Relaxed structures from a DFT study of Al(iPr-amd)Cl2 adsorbed on Al/Co-terminated CoAl(110)

They can include metastable forms and reference structures, such as a clean host or a free molecule. Learned potentials proposed many of the starting structures, and made any amorphous part.

A slab (Al57C8Cl2Co56H17N2), relaxed in rev-vdW-DF2 with the first 56 atoms held:
142
Lattice="13.9062 0 0 -4.6354 11.472 0 0 0 25" pbc="T T F"
Al 0 0 6
Al 6.953 0 6
Co 4.635 0.819 6
Co 11.589 0.819 6
Al 2.318 1.639 6
Al 9.271 1.639 6
Co 0 2.458 6
Co 6.953 2.458 6
Al 4.635 3.278 6
Al 11.589 3.278 6
Co 2.318 4.097 6
Co 9.271 4.097 6
Al 0 4.917 6
Al 6.953 4.917 6
Co -2.318 5.736 6
Co 4.635 5.736 6
Al 2.318 6.555 6
Al 9.271 6.555 6
Co 0 7.375 6
Co 6.953 7.375 6
Al -2.318 8.194 6
Al 4.635 8.194 6
Co 2.318 9.014 6
Co 9.271 9.014 6
Al 0 9.833 6
Al 6.953 9.833 6
Co -2.318 10.653 6
Co 4.635 10.653 6
Al 3.477 0 8.007
Al 10.43 0 8.007
Co 1.159 0.819 8.007
Co 8.112 0.819 8.007
Al 5.794 1.639 8.007
Al 12.747 1.639 8.007
Co 3.477 2.458 8.007
Co 10.43 2.458 8.007
Al 1.159 3.278 8.007
Al 8.112 3.278 8.007
Co -1.159 4.097 8.007
Co 5.794 4.097 8.007
Al 3.477 4.917 8.007
Al 10.43 4.917 8.007
Co 1.159 5.736 8.007
Co 8.112 5.736 8.007
Al -1.159 6.555 8.007
Al 5.794 6.555 8.007
Co 3.477 7.375 8.007
Co 10.43 7.375 8.007
Al 1.159 8.194 8.007
Al 8.112 8.194 8.007
Co -1.159 9.014 8.007
Co 5.794 9.014 8.007
Al -3.477 9.833 8.007
Al 3.477 9.833 8.007
Co 1.159 10.653 8.007
Co 8.112 10.653 8.007
Al 0.009 0.003 10.01
Co 4.64 0.813 10.003
Co 11.595 0.814 9.995
Al 2.315 1.639 10.002
Al 9.278 1.647 10.004
Co 0.002 2.456 9.989
Co 6.965 2.454 9.983
Al 4.638 3.284 10.007
Al 11.592 3.28 10.012
Co 2.313 4.094 9.983
Co 9.273 4.092 10
Al -0.003 4.911 10.009
Al 6.954 4.914 10.005
Co -2.313 5.735 9.993
Co 4.635 5.749 9.994
Al 9.277 6.545 10.012
Al 2.315 6.551 10.005
Co -0.006 7.372 9.982
Co 6.939 7.39 9.999
Al -2.319 8.189 10.002
Co 2.326 9.027 10.044
Co 9.269 9.019 9.983
Al 0.003 9.834 10.031
Al 6.94 9.832 10.026
Co -2.318 10.646 9.979
Co 4.626 10.642 10.019
Al 2.306 11.462 10.036
Al 4.647 8.207 10.077
Co 1.17 0.826 11.936
Co 8.102 0.801 11.947
Co 3.478 2.437 11.918
Co 10.446 2.475 11.937
Co -1.153 4.092 11.939
Co 5.812 4.113 11.929
Co 1.152 5.708 11.924
Co 8.108 5.695 11.931
Co 10.458 7.371 11.933
Co -1.186 8.99 11.927
Co 8.125 10.65 11.92
Co 3.463 7.301 11.957
Al 8.167 8.129 12.024
Al 1.127 8.16 12.047
Co 1.159 10.635 12.041
Al 3.449 0.001 12.064
Al 10.384 0.056 12.056
Al 12.763 1.645 12.106
Al 5.809 1.689 12.065
Al 1.163 3.268 12.139
Al 3.481 4.861 12.091
Al 10.433 4.921 12.138
Al -1.152 6.535 12.139
Al 5.814 6.559 12.109
Co 5.895 9.064 12.122
Al -3.471 9.833 12.102
Al 8.111 3.24 12.162
Al 3.52 9.76 12.258
H 7.933 10.182 13.682
H 3.445 7.065 13.957
Al 7.635 0.204 14.125
N 5.954 9.683 14.082
H 1.779 8.823 14.419
N 3.633 9.717 14.412
Cl 0.762 11.178 14.37
C 7.322 10.02 14.621
H 7.901 7.917 14.718
C 4.938 9.699 14.918
H 11.375 0.626 14.99
C 3.176 7.339 15.009
C 2.66 8.767 15.079
H 13.104 0.268 15.2
H 2.397 6.629 15.325
C 8.011 8.843 15.306
H 9.088 9.054 15.397
C 7.453 11.352 15.372
H 4.079 7.164 15.614
Cl 8.139 1.31 15.912
H 7.615 8.649 16.312
C 5.092 9.707 16.415
C 2.144 9.112 16.488
H 7.314 11.273 16.458
H 1.135 8.685 16.591
H 6.114 9.873 16.742
H 2.062 10.194 16.653
H 4.782 8.731 16.811
H 4.447 10.476 16.859
H 2.763 8.684 17.287

A slab (Al57C8Cl2Co56H17N2), relaxed in rev-vdW-DF2 with the first 56 atoms held:
142
Lattice="13.9062 0 0 -4.6354 11.472 0 0 0 25" pbc="T T F"
Al 0 0 6
Al 6.953 0 6
Co 4.635 0.819 6
Co 11.589 0.819 6
Al 2.318 1.639 6
Al 9.271 1.639 6
Co 0 2.458 6
Co 6.953 2.458 6
Al 4.635 3.278 6
Al 11.589 3.278 6
Co 2.318 4.097 6
Co 9.271 4.097 6
Al 0 4.917 6
Al 6.953 4.917 6
Co -2.318 5.736 6
Co 4.635 5.736 6
Al 2.318 6.555 6
Al 9.271 6.555 6
Co 0 7.375 6
Co 6.953 7.375 6
Al -2.318 8.194 6
Al 4.635 8.194 6
Co 2.318 9.014 6
Co 9.271 9.014 6
Al 0 9.833 6
Al 6.953 9.833 6
Co -2.318 10.653 6
Co 4.635 10.653 6
Al 3.477 0 8.007
Al 10.43 0 8.007
Co 1.159 0.819 8.007
Co 8.112 0.819 8.007
Al 5.794 1.639 8.007
Al 12.747 1.639 8.007
Co 3.477 2.458 8.007
Co 10.43 2.458 8.007
Al 1.159 3.278 8.007
Al 8.112 3.278 8.007
Co -1.159 4.097 8.007
Co 5.794 4.097 8.007
Al 3.477 4.917 8.007
Al 10.43 4.917 8.007
Co 1.159 5.736 8.007
Co 8.112 5.736 8.007
Al -1.159 6.555 8.007
Al 5.794 6.555 8.007
Co 3.477 7.375 8.007
Co 10.43 7.375 8.007
Al 1.159 8.194 8.007
Al 8.112 8.194 8.007
Co -1.159 9.014 8.007
Co 5.794 9.014 8.007
Al -3.477 9.833 8.007
Al 3.477 9.833 8.007
Co 1.159 10.653 8.007
Co 8.112 10.653 8.007
Al 6.953 0.003 10.007
Al 13.904 0 10.017
Co 4.634 0.825 10.002
Co 11.588 0.818 9.992
Al 2.316 1.643 10.016
Al 9.268 1.632 10.01
Co -0.006 2.457 9.99
Co 6.941 2.465 9.986
Al 4.624 3.269 10.007
Al 11.586 3.274 10.006
Co 2.328 4.117 10.025
Co 9.264 4.106 10.005
Al -0.007 4.909 10.007
Al 6.967 4.923 10.019
Co -2.317 5.74 9.983
Co 4.622 5.727 10.006
Al 2.329 6.559 10.026
Al 9.274 6.554 10.038
Co 0 7.368 9.99
Co 6.973 7.369 9.993
Al -2.318 8.2 10.006
Al 4.624 8.189 10.044
Co 2.327 9.002 10
Co 9.273 9.013 9.991
Al -0.006 9.843 10.016
Al 6.954 9.838 10.009
Co 4.638 10.645 9.99
Co -2.323 10.659 9.996
Co 1.151 0.826 11.941
Co 8.1 0.805 11.931
Co 3.461 2.475 11.944
Co 10.421 2.468 11.924
Co -1.173 4.085 11.933
Co 5.792 4.107 11.932
Co 1.128 5.755 11.917
Co 10.451 7.4 11.935
Co -1.192 9.027 11.937
Co 5.82 9.037 11.939
Co 1.163 10.695 11.936
Co 8.099 10.661 11.942
Co 8.101 5.749 12.046
Al 5.793 6.588 11.987
Al 3.476 0.012 12.137
Al 10.42 0.017 12.137
Al 12.735 1.637 12.137
Al 8.097 3.234 12.078
Al 1.148 3.272 12.078
Al 10.452 4.913 12.075
Al -1.17 6.562 12.105
Co 3.363 7.368 12.073
Al 8.125 8.222 12.108
Al 1.1 8.261 12.06
Al 3.476 9.834 12.101
Al -3.491 9.855 12.138
Al 5.797 1.675 12.161
Al 3.575 4.917 12.274
H 1.303 5.569 13.696
N 3.319 6.245 13.821
Al 5.989 4.46 14.197
Cl 8.225 5.264 14.35
C 2.019 5.892 14.523
H 1.138 7.903 14.725
H 2.669 3.822 14.825
C 4.246 6.772 14.753
H 3.111 8.601 14.826
H 4.862 8.803 14.911
N 5.253 6.041 15.165
H 7.178 7.957 15.243
C 1.268 6.972 15.297
C 4.022 8.178 15.251
C 2.208 4.649 15.391
H 0.261 6.588 15.521
Cl 5.878 2.95 15.749
H 1.232 4.305 15.767
H 2.853 4.865 16.255
H 1.755 7.207 16.255
C 6.84 7.754 16.27
H 3.983 8.236 16.346
H 6.85 5.638 16.391
C 6.084 6.423 16.359
H 6.253 8.612 16.622
H 7.738 7.684 16.902
H 4.869 5.228 17.704
C 5.284 6.244 17.653
H 4.466 6.968 17.766
H 5.964 6.377 18.507

A slab (Al57C8Cl2Co56H17N2), relaxed in rev-vdW-DF2 with the first 56 atoms held:
142
Lattice="13.9062 0 0 -4.6354 11.472 0 0 0 25" pbc="T T F"
Al 0 0 6
Al 6.953 0 6
Co 4.635 0.819 6
Co 11.589 0.819 6
Al 2.318 1.639 6
Al 9.271 1.639 6
Co 0 2.458 6
Co 6.953 2.458 6
Al 4.635 3.278 6
Al 11.589 3.278 6
Co 2.318 4.097 6
Co 9.271 4.097 6
Al 0 4.917 6
Al 6.953 4.917 6
Co -2.318 5.736 6
Co 4.635 5.736 6
Al 2.318 6.555 6
Al 9.271 6.555 6
Co 0 7.375 6
Co 6.953 7.375 6
Al -2.318 8.194 6
Al 4.635 8.194 6
Co 2.318 9.014 6
Co 9.271 9.014 6
Al 0 9.833 6
Al 6.953 9.833 6
Co -2.318 10.653 6
Co 4.635 10.653 6
Al 3.477 0 8.007
Al 10.43 0 8.007
Co 1.159 0.819 8.007
Co 8.112 0.819 8.007
Al 5.794 1.639 8.007
Al 12.747 1.639 8.007
Co 3.477 2.458 8.007
Co 10.43 2.458 8.007
Al 1.159 3.278 8.007
Al 8.112 3.278 8.007
Co -1.159 4.097 8.007
Co 5.794 4.097 8.007
Al 3.477 4.917 8.007
Al 10.43 4.917 8.007
Co 1.159 5.736 8.007
Co 8.112 5.736 8.007
Al -1.159 6.555 8.007
Al 5.794 6.555 8.007
Co 3.477 7.375 8.007
Co 10.43 7.375 8.007
Al 1.159 8.194 8.007
Al 8.112 8.194 8.007
Co -1.159 9.014 8.007
Co 5.794 9.014 8.007
Al -3.477 9.833 8.007
Al 3.477 9.833 8.007
Co 1.159 10.653 8.007
Co 8.112 10.653 8.007
Al 0.013 0.002 10.026
Al 6.95 -0.001 10.031
Co 4.627 0.806 10.044
Co 11.59 0.814 9.983
Al 9.272 1.644 10.002
Co 0.013 2.443 10
Co 6.959 2.461 9.982
Al 4.638 3.283 10.005
Al 11.582 3.288 10.012
Co 2.318 4.084 9.994
Co 9.266 4.098 9.993
Al -0.001 4.919 10.005
Al 6.956 4.922 10.009
Co -2.32 5.741 10
Co 4.64 5.739 9.983
Al 2.315 6.549 10.007
Al 9.267 6.553 10.012
Co -0.012 7.38 9.983
Co 6.95 7.378 9.989
Al -2.325 8.186 10.005
Al 4.638 8.194 10.002
Co 2.313 9.02 10.003
Co 9.265 9.019 9.995
Al 0.011 9.844 10.037
Al 6.943 9.83 10.01
Co -2.309 10.664 10.019
Co 4.635 10.66 9.979
Al 2.306 1.626 10.077
Co 8.139 0.843 11.927
Co 10.401 2.462 11.933
Co -1.155 4.138 11.932
Co 5.801 4.125 11.923
Co 1.141 5.72 11.929
Co 8.106 5.741 11.94
Co 3.475 7.396 11.919
Co 10.413 7.359 11.937
Co -1.15 9.034 11.948
Co 5.782 9.008 11.936
Co 8.099 10.654 11.919
Al 5.827 1.673 12.047
Al 12.692 1.704 12.026
Co 3.491 2.533 11.956
Co 1.157 10.67 12.041
Al 10.425 0 12.102
Co 1.056 0.769 12.123
Al 1.14 3.274 12.11
Al 8.105 3.298 12.14
Al 10.427 4.912 12.138
Al 3.472 4.972 12.09
Al 5.79 6.565 12.139
Al 1.143 8.145 12.066
Al 8.096 8.188 12.105
Al -3.431 9.778 12.056
Al 3.504 9.833 12.064
Al -1.158 6.594 12.162
Al 3.432 0.075 12.258
H 8.299 11.085 13.683
H 3.527 2.78 13.96
N 0.996 0.153 14.083
Al -0.692 9.633 14.128
N 3.316 0.126 14.415
H 5.176 1.009 14.418
Cl 1.547 10.124 14.372
C 8.904 11.27 14.623
H 12.937 1.895 14.717
C 2.012 0.149 14.921
C 3.791 2.502 15.013
H 9.485 9.189 14.958
C 4.296 1.069 15.081
C 12.82 0.964 15.295
H 4.576 3.204 15.331
H 7.775 9.563 15.267
H 11.743 0.741 15.353
C 8.802 9.942 15.382
H 2.889 2.683 15.616
Cl -1.202 8.535 15.918
H 13.181 1.157 16.314
C 1.856 0.156 16.417
C 4.815 0.717 16.488
H 9.007 10.019 16.456
H 5.837 1.114 16.583
H 0.824 0.075 16.742
H 0.228 11.107 16.661
H 2.242 1.105 16.811
H -2.194 10.814 16.863
H 4.215 1.17 17.289

A slab (Al57C8Cl2Co56H17N2), relaxed in rev-vdW-DF2 with the first 56 atoms held:
142
Lattice="13.9062 0 0 -4.6354 11.472 0 0 0 25" pbc="T T F"
Al 0 0 6
Al 6.953 0 6
Co 4.635 0.819 6
Co 11.589 0.819 6
Al 2.318 1.639 6
Al 9.271 1.639 6
Co 0 2.458 6
Co 6.953 2.458 6
Al 4.635 3.278 6
Al 11.589 3.278 6
Co 2.318 4.097 6
Co 9.271 4.097 6
Al 0 4.917 6
Al 6.953 4.917 6
Co -2.318 5.736 6
Co 4.635 5.736 6
Al 2.318 6.555 6
Al 9.271 6.555 6
Co 0 7.375 6
Co 6.953 7.375 6
Al -2.318 8.194 6
Al 4.635 8.194 6
Co 2.318 9.014 6
Co 9.271 9.014 6
Al 0 9.833 6
Al 6.953 9.833 6
Co -2.318 10.653 6
Co 4.635 10.653 6
Al 3.477 0 8.007
Al 10.43 0 8.007
Co 1.159 0.819 8.007
Co 8.112 0.819 8.007
Al 5.794 1.639 8.007
Al 12.747 1.639 8.007
Co 3.477 2.458 8.007
Co 10.43 2.458 8.007
Al 1.159 3.278 8.007
Al 8.112 3.278 8.007
Co -1.159 4.097 8.007
Co 5.794 4.097 8.007
Al 3.477 4.917 8.007
Al 10.43 4.917 8.007
Co 1.159 5.736 8.007
Co 8.112 5.736 8.007
Al -1.159 6.555 8.007
Al 5.794 6.555 8.007
Co 3.477 7.375 8.007
Co 10.43 7.375 8.007
Al 1.159 8.194 8.007
Al 8.112 8.194 8.007
Co -1.159 9.014 8.007
Co 5.794 9.014 8.007
Al -3.477 9.833 8.007
Al 3.477 9.833 8.007
Co 1.159 10.653 8.007
Co 8.112 10.653 8.007
Al 0.002 -0.001 10.001
Co 4.649 0.805 10.012
Co 11.59 0.823 9.99
Al 2.312 1.634 10.01
Al 9.277 1.644 10.011
Co -0.008 2.463 9.984
Co 6.959 2.456 9.994
Al 4.638 3.279 10.012
Al 11.587 3.284 10.019
Co 2.319 4.091 9.99
Co 9.27 4.101 9.996
Al -0.002 4.917 10.01
Al 6.953 4.917 10.014
Co -2.315 5.739 9.996
Co 4.637 5.733 9.993
Al 2.315 6.547 10.009
Al 9.271 6.56 10.01
Co -0.01 7.376 9.983
Co 6.948 7.375 9.992
Al -2.325 8.195 10.009
Al 4.636 8.191 10.008
Co 2.309 9.022 10.008
Co 9.286 9.025 10.012
Al 0.004 9.839 10.037
Al 6.962 9.836 10.017
Co -2.329 10.639 10
Co 4.64 10.656 9.99
Al 2.318 11.469 10.041
Co 1.127 0.79 11.916
Co 8.143 0.836 11.934
Co 3.477 2.464 11.929
Co 10.427 2.462 11.942
Co -1.156 4.119 11.941
Co 5.794 4.107 11.942
Co 1.151 5.716 11.93
Co 8.108 5.743 11.934
Co 3.466 7.377 11.924
Co 10.429 7.4 11.922
Co 5.794 9.008 11.934
Co 8.172 10.657 11.934
Co -1.175 9.021 11.956
Al 3.416 0.009 12.066
Al 5.795 1.67 12.098
Al 12.742 1.656 12.117
Al 1.152 3.258 12.107
Al 8.114 3.294 12.134
Al 3.472 4.919 12.129
Al 10.433 4.932 12.127
Al 5.788 6.558 12.134
Al 1.133 8.152 12.073
Al 8.116 8.204 12.074
Al 3.503 9.819 12.077
Co 1.149 10.679 12.063
Al 5.829 11.467 12.113
Al -1.158 6.583 12.165
Al -3.406 9.823 12.68
Al -0.743 9.511 14.215
H 9 8.317 14.341
Cl 1.45 10.35 14.368
H 2.361 2.102 14.714
N -3.569 9.819 14.681
H 7.725 10.501 14.669
H 4.54 0.834 14.913
N -1.644 10.987 15.118
C 9.211 8.996 15.196
H 7.061 9.042 15.432
C 7.904 9.751 15.457
C -2.906 10.685 15.463
C 3.732 0.694 15.648
C 2.951 2.012 15.64
H 3.668 2.847 15.655
Cl -0.621 7.892 15.654
H 10.506 7.469 16.04
H 0.355 0.598 16.344
C 9.616 8.046 16.325
H 7.884 10.259 16.431
H 2.28 2.14 16.499
H 8.788 7.345 16.515
C -3.563 11.301 16.67
C 4.421 0.411 16.989
H 0.343 10.938 16.954
H 5.132 1.221 17.209
H -4.124 10.545 17.226
H 1.795 0.282 17.349
H 9.838 8.561 17.271
H 3.71 0.355 17.826
